Relaxed surfaces of WSe2 (P-6m2)

Miller indices refer to the conventional cell with roughly a = 3.2 Å, c = 12.5 Å. A slab's termination, or an adsorbate's site, needn't be the most stable one. Unless it was free, the lattice is the bulk crystal's, which may come from another functional.

A (0001) slab (4 Se and 2 W atoms), relaxed in r2SCAN+rVV10 with the first 2 atoms held:
6
Lattice="3.302 0 0 -1.651 2.8597 0 0 0 24.6511" pbc="T T F"
Se 0 1.906 10.698
Se 1.651 0.953 13.952
Se 0 1.906 7.371
W 0 0 9.034
W 0 1.906 15.617
Se 1.651 0.953 17.28

A (11-28) slab (80 Se and 40 W atoms), relaxed in r2SCAN+rVV10:
120
Lattice="11.4386 0 0 0 18.6489 0 0 0 26.422" pbc="T T F"
Se 4.04 10.019 6.834
Se 2.161 0.758 6.891
Se 9.673 9.625 7.214
Se 7.797 0.369 7.283
Se 0.96 6.911 7.293
Se 10.517 16.3 7.332
Se 6.624 7.66 7.477
Se 4.748 17.039 7.517
W 2.173 8.965 7.782
W 0.293 18.348 7.835
Se 9.508 5.835 8.448
Se 3.768 5.749 8.48
Se 1.887 15.126 8.502
Se 7.633 15.212 8.48
W 4.284 8.118 8.626
W 10.56 8.105 8.613
W 2.406 17.492 8.668
W 8.68 17.482 8.668
Se 6.614 9.279 9.175
Se 4.738 18.647 9.223
Se 0.908 4.579 9.713
Se 6.655 4.667 9.662
W 7.669 6.96 9.75
Se 10.465 13.947 9.729
Se 4.778 14.032 9.673
W 1.869 6.901 9.785
Se 0.956 9.388 9.837
W 5.793 16.325 9.788
W 11.429 16.267 9.823
Se 10.517 0.105 9.894
W 10.467 5.826 10.848
Se 3.804 3.475 10.865
Se 9.494 3.481 10.861
W 4.752 5.832 10.857
Se 9.516 8.227 10.882
Se 1.927 12.832 10.864
Se 7.616 12.832 10.863
W 2.875 15.188 10.877
W 8.587 15.18 10.884
Se 7.637 17.58 10.938
Se 3.748 8.195 10.983
Se 1.874 17.55 11.024
Se 0.929 2.304 12.036
Se 6.652 2.3 12.029
W 1.88 4.638 12.047
W 7.578 4.657 12.029
Se 6.652 7.018 12.036
Se 4.777 11.639 12.015
Se 10.479 11.641 12.021
W 5.7 13.997 12.042
Se 0.901 6.957 12.099
W 11.436 13.974 12.06
Se 10.465 16.297 12.141
Se 4.773 16.359 12.071
Se 3.804 1.141 13.207
Se 9.499 1.138 13.228
W 4.755 3.478 13.211
W 10.456 3.478 13.211
Se 3.804 5.814 13.215
Se 9.499 5.818 13.194
Se 1.922 10.466 13.194
Se 7.614 10.462 13.188
W 2.877 12.802 13.211
W 8.571 12.802 13.211
Se 1.922 15.138 13.228
Se 7.614 15.142 13.234
Se 0.901 -0.002 14.323
Se 10.465 9.307 14.281
W 1.88 2.317 14.375
W 7.578 2.298 14.393
Se 0.929 4.651 14.386
Se 6.652 4.655 14.393
Se 4.773 9.246 14.351
W 5.7 11.607 14.38
W 11.436 11.631 14.362
Se 4.777 13.966 14.407
Se 10.479 13.963 14.401
Se 6.652 18.586 14.386
Se 1.874 8.054 15.398
Se 3.748 17.41 15.44
Se 7.637 8.024 15.484
W 2.875 10.417 15.545
W 8.587 10.424 15.538
Se 9.516 17.377 15.54
W 4.752 1.123 15.565
W 10.467 1.13 15.574
Se 3.804 3.48 15.557
Se 9.494 3.475 15.561
Se 1.927 12.773 15.558
Se 7.616 12.772 15.559
Se 10.517 6.851 16.528
W 1.869 0.055 16.637
W 5.793 9.28 16.634
W 11.429 9.337 16.599
Se 0.956 16.217 16.585
Se 0.908 2.377 16.709
Se 4.778 11.572 16.749
Se 10.465 11.658 16.693
W 7.669 18.644 16.672
Se 6.655 2.289 16.76
Se 4.738 6.958 17.199
Se 6.614 16.326 17.248
W 2.406 8.112 17.755
W 8.68 8.122 17.754
W 4.284 17.486 17.796
W 10.56 17.499 17.809
Se 3.768 1.206 17.942
Se 7.633 10.392 17.942
Se 1.887 10.479 17.92
Se 9.508 1.12 17.974
W 0.293 7.257 18.587
W 2.173 16.64 18.64
Se 4.748 8.565 18.905
Se 6.624 17.945 18.945
Se 0.96 0.044 19.129
Se 7.797 6.586 19.139
Se 10.517 9.304 19.09
Se 9.673 15.979 19.208
Se 2.161 6.198 19.531
Se 4.04 15.585 19.588

A (10-13) slab (40 Se and 20 W atoms), relaxed in r2SCAN+rVV10 with the first 20 atoms held:
60
Lattice="6.6041 0 0 1.651 15.7138 0 0 0 26.7193" pbc="T T F"
Se 3.302 2.746 12.162
Se 6.604 2.746 12.162
Se 3.302 10.343 12.561
Se 6.604 10.343 12.561
Se 3.302 14.11 12.74
Se 6.604 14.11 12.74
W 3.302 0.311 12.85
W 6.604 0.311 12.85
Se 1.651 5.993 13.14
Se 4.953 5.993 13.14
W 3.302 7.908 13.25
W 6.604 7.908 13.25
Se 1.651 1.185 14.558
Se 4.953 1.185 14.558
Se 1.651 8.781 14.957
Se 4.953 8.781 14.957
Se 1.651 12.549 15.136
Se 4.953 12.549 15.136
W 3.302 14.464 15.246
W 6.604 14.464 15.246
Se 1.651 4.5 6.535
Se 3.339 12.336 6.742
Se 6.569 12.335 6.742
Se 4.953 1.678 7.832
Se 1.651 1.319 7.961
W 3.053 3.353 8.21
W 6.853 3.353 8.21
Se 4.953 9.043 8.263
Se 1.651 9.252 8.272
W 3.475 11.014 8.58
W 6.432 11.013 8.579
Se 4.953 4.381 9.589
Se 1.651 4.386 9.97
Se 1.651 11.962 10.087
Se 4.954 12.04 10.273
Se 4.981 15.699 10.345
Se 8.228 15.698 10.345
W 1.65 1.899 10.422
W 4.954 1.915 10.43
Se 3.293 7.582 10.734
Se 6.613 7.582 10.734
W 4.953 9.487 10.849
W 1.651 9.492 10.855
Se 3.313 4.363 15.499
Se 6.592 4.365 15.502
W 1.651 6.343 15.629
W 4.952 6.343 15.662
Se 1.641 15.348 16.973
Se 4.963 15.349 16.973
Se 3.278 7.24 17.421
Se 6.626 7.253 17.418
Se 3.302 11.022 17.528
W 1.688 12.933 17.593
W 4.916 12.933 17.593
W 3.021 4.863 17.821
W 6.879 4.875 17.824
Se 6.604 11.873 18.984
Se 1.643 3.296 19.084
Se 3.302 13.743 19.316
Se 4.949 4.624 19.369

A (10-14) slab (48 Se and 24 W atoms), relaxed in r2SCAN+rVV10 with the first 26 atoms held:
72
Lattice="6.6041 0 0 0 17.4404 0 0 0 27.7161" pbc="T T F"
Se 0 9.932 11.687
Se 3.302 9.932 11.687
Se 1.651 14.32 11.711
Se 4.953 14.32 11.711
W 1.651 11.814 12.059
W 4.953 11.814 12.059
Se 1.651 0.587 12.407
Se 4.953 0.587 12.407
Se 0 4.975 12.431
Se 3.302 4.975 12.431
W 0 2.468 12.779
W 3.302 2.468 12.779
Se 1.651 8.057 13.846
Se 4.953 8.057 13.846
Se 0 12.445 13.87
Se 3.302 12.445 13.87
W 0 9.938 14.218
W 3.302 9.938 14.218
Se 1.651 3.1 14.59
Se 4.953 3.1 14.59
Se 0 16.152 14.565
Se 3.302 16.152 14.565
W 1.651 0.593 14.937
W 4.953 0.593 14.937
Se 1.651 10.569 16.029
Se 4.953 10.569 16.029
Se 1.651 17.041 6.184
Se 0.042 7.744 6.941
Se 3.26 7.744 6.941
Se 0.023 13.665 7.302
Se 3.279 13.665 7.302
W 1.651 15.5 7.851
Se 1.651 4.275 7.999
Se 4.953 4.48 8.036
W 4.953 15.367 7.996
W 0.172 6.182 8.581
W 3.13 6.182 8.581
Se 1.651 11.804 9.53
Se 4.953 11.819 9.526
Se 0.019 16.276 9.592
Se 3.283 16.276 9.592
W 0.02 13.707 9.885
W 3.282 13.707 9.885
Se 3.31 2.479 10.242
Se 6.596 2.479 10.242
Se 4.953 6.909 10.209
Se 1.651 6.959 10.403
W 1.651 4.352 10.621
W 4.953 4.356 10.626
Se 3.305 6.162 15.992
Se 6.601 6.162 15.992
W 4.953 8.048 16.389
W 1.651 8.077 16.363
Se 1.651 14.203 16.641
Se 4.953 14.202 16.641
Se 3.303 1.217 16.757
Se 6.603 1.217 16.757
W 0 16.149 17.101
W 3.302 16.149 17.101
Se 1.651 4.32 18.155
Se 3.308 8.689 18.208
Se 6.598 8.689 18.208
W 0.039 6.207 18.474
W 3.263 6.207 18.474
W 1.651 14.332 19.008
W 4.953 14.332 19.008
Se 1.651 16.771 18.963
Se 4.953 16.772 18.963
Se 4.953 4.937 19.675
Se 0 12.72 19.808
Se 3.302 12.72 19.808
Se 1.651 6.769 20.299
